Relaxed structures: I41/amd TbVO4(110) on P63mc ZnO(10-10)

1 cell of TbVO4(110) on 2 of ZnO(10-10), with [1-11] along [1-21-3]; the film is strained by +3.2% and +2.7% in the plane and −3.8% along its normal. The learned potential PET-MAD placed the film on the substrate, for up to three pairs of terminations. DFT then relaxed up to 6 Å on each side of the interface, with the rest of the substrate held and the rest of the film rigid, and the same atoms of each slab alone.

The interface (64 O, 8 Tb, 8 V and 32 Zn atoms), relaxed in r2SCAN+rVV10:
112
Lattice="3.232 5.2019 0 -3.232 5.2019 0 0 0 53.76" pbc="T T F"
O -1.619 3.217 6.519
O 1.613 3.217 6.519
Zn -1.623 5.027 6.843
Zn 1.609 5.027 6.843
Zn -0.003 2.608 7.321
Zn -0.003 7.809 7.321
O -0.007 0.644 7.448
O -0.007 5.846 7.448
O -0.001 3.235 9.278
O -0.001 8.436 9.278
Zn -0.002 5.194 9.351
Zn -0.002 10.396 9.351
Zn -1.617 2.624 10.195
Zn 1.615 2.625 10.195
O -1.617 5.846 10.227
O 1.615 5.846 10.227
O -1.616 3.228 12.081
O 1.616 3.228 12.081
Zn -1.616 5.204 12.081
Zn 1.616 5.204 12.081
O 0 0.627 13.014
Zn 0 2.603 13.014
O 0 5.829 13.014
Zn 0 7.805 13.014
Zn 0 0.002 14.88
O 0 3.228 14.88
Zn 0 5.204 14.88
O 0 8.43 14.88
Zn -1.616 2.603 15.813
Zn 1.616 2.603 15.813
O -1.616 5.829 15.813
O 1.616 5.829 15.813
O -1.616 3.228 17.679
O 1.616 3.228 17.679
Zn -1.616 5.204 17.679
Zn 1.616 5.204 17.679
O 0 0.627 18.612
Zn 0 2.603 18.612
O 0 5.829 18.612
Zn 0 7.805 18.612
Zn 0 0.002 20.478
O 0 3.228 20.478
Zn 0 5.204 20.478
O 0 8.43 20.478
Zn -1.616 2.603 21.411
Zn 1.616 2.603 21.411
O -1.616 5.829 21.411
O 1.616 5.829 21.411
O 1.597 3.2 23.29
O -1.621 3.279 23.254
Zn 1.617 5.172 23.255
Zn -1.611 5.261 23.313
Zn 0.027 7.762 24.124
O -0.04 0.67 24.162
Zn -0.056 2.637 24.216
O 0.049 5.805 24.227
Zn 3.207 5.172 26.023
O 0.004 8.412 25.987
O -0.069 3.301 26.128
Zn 0.08 5.288 26.187
Zn -1.649 7.69 26.564
O -1.653 5.872 26.694
Zn 1.544 7.823 27.077
O 1.758 5.83 27.174
O -2.11 3.887 28.529
O -0.201 6.157 28.779
V -1.316 5.099 29.433
Tb 1.802 5.237 29.445
O -2.598 6.018 30.198
O -0.134 4.226 30.378
O -0.838 8.632 30.795
O 1.458 6.863 30.901
Tb 0.3 2.507 31.778
V 0.27 7.763 31.761
O -1.908 3.521 32.694
O -0.827 6.794 32.658
O -0.246 0.891 33.312
O 0.803 4.192 33.299
Tb -1.343 5.14 34.217
V 1.888 5.144 34.217
O 0.752 6.044 35.142
O -0.208 9.444 35.14
O -0.864 3.441 35.701
O -1.824 6.839 35.704
V 0.272 2.539 36.625
Tb 0.273 7.746 36.626
O -0.811 1.582 37.545
O 1.355 3.502 37.543
O -2.427 4.184 38.148
O -0.262 6.105 38.148
V -1.344 5.144 39.068
Tb 1.889 5.14 39.067
O -0.208 4.242 39.99
O -2.479 6.044 39.992
O 1.408 6.839 40.554
O -0.864 8.643 40.552
Tb 0.273 2.544 41.477
V 0.272 7.741 41.475
O -1.861 3.478 42.395
O -0.828 6.807 42.396
O -0.249 0.874 42.976
O 0.791 4.213 42.979
Tb -1.344 5.142 43.933
V 1.888 5.145 43.889
O 0.774 6.086 44.8
O -0.232 9.403 44.797
O -0.84 3.567 45.458
O -1.854 6.719 45.456
Tb 0.275 7.746 46.17
V 0.274 2.544 46.392
O -0.97 1.8 47.26
O 1.519 3.287 47.258

The strained slab of I41/amd TbVO4(110) alone (32 O, 8 Tb and 8 V atoms), relaxed in r2SCAN+rVV10:
48
Lattice="3.232 5.2019 0 -3.232 5.2019 0 0 0 32" pbc="T T F"
O -2.592 4.427 6.576
O -0.108 5.915 6.578
V -1.35 5.17 7.449
Tb 1.882 5.169 7.639
O -0.251 4.147 8.384
O -2.449 6.19 8.386
O 1.384 6.827 9.041
O -0.853 8.713 9.04
Tb 0.266 2.569 9.921
V 0.265 7.77 9.945
O -1.877 3.498 10.865
O -0.824 6.841 10.867
O -0.255 0.905 11.451
O 0.785 4.234 11.451
Tb -1.35 5.167 12.371
V 1.881 5.171 12.372
O 0.745 6.071 13.296
O -0.215 9.471 13.294
O -0.871 3.468 13.856
O -1.831 6.866 13.859
V 0.265 2.566 14.78
Tb 0.266 7.772 14.781
O -0.819 1.609 15.7
O 1.347 3.528 15.698
O -2.434 4.211 16.303
O -0.269 6.131 16.302
V -1.351 5.171 17.222
Tb 1.882 5.167 17.221
O -0.215 4.269 18.145
O -2.487 6.071 18.147
O 1.401 6.866 18.709
O -0.871 8.67 18.706
Tb 0.266 2.57 19.631
V 0.265 7.768 19.63
O -1.868 3.505 20.549
O -0.835 6.833 20.55
O -0.256 0.9 21.131
O 0.784 4.24 21.133
V 1.881 5.171 22.044
Tb -1.351 5.169 22.088
O 0.767 6.113 22.955
O -0.239 9.43 22.951
O -0.847 3.594 23.613
O -1.861 6.746 23.611
Tb 0.268 7.773 24.325
V 0.267 2.571 24.547
O -0.977 1.827 25.414
O 1.512 3.314 25.413
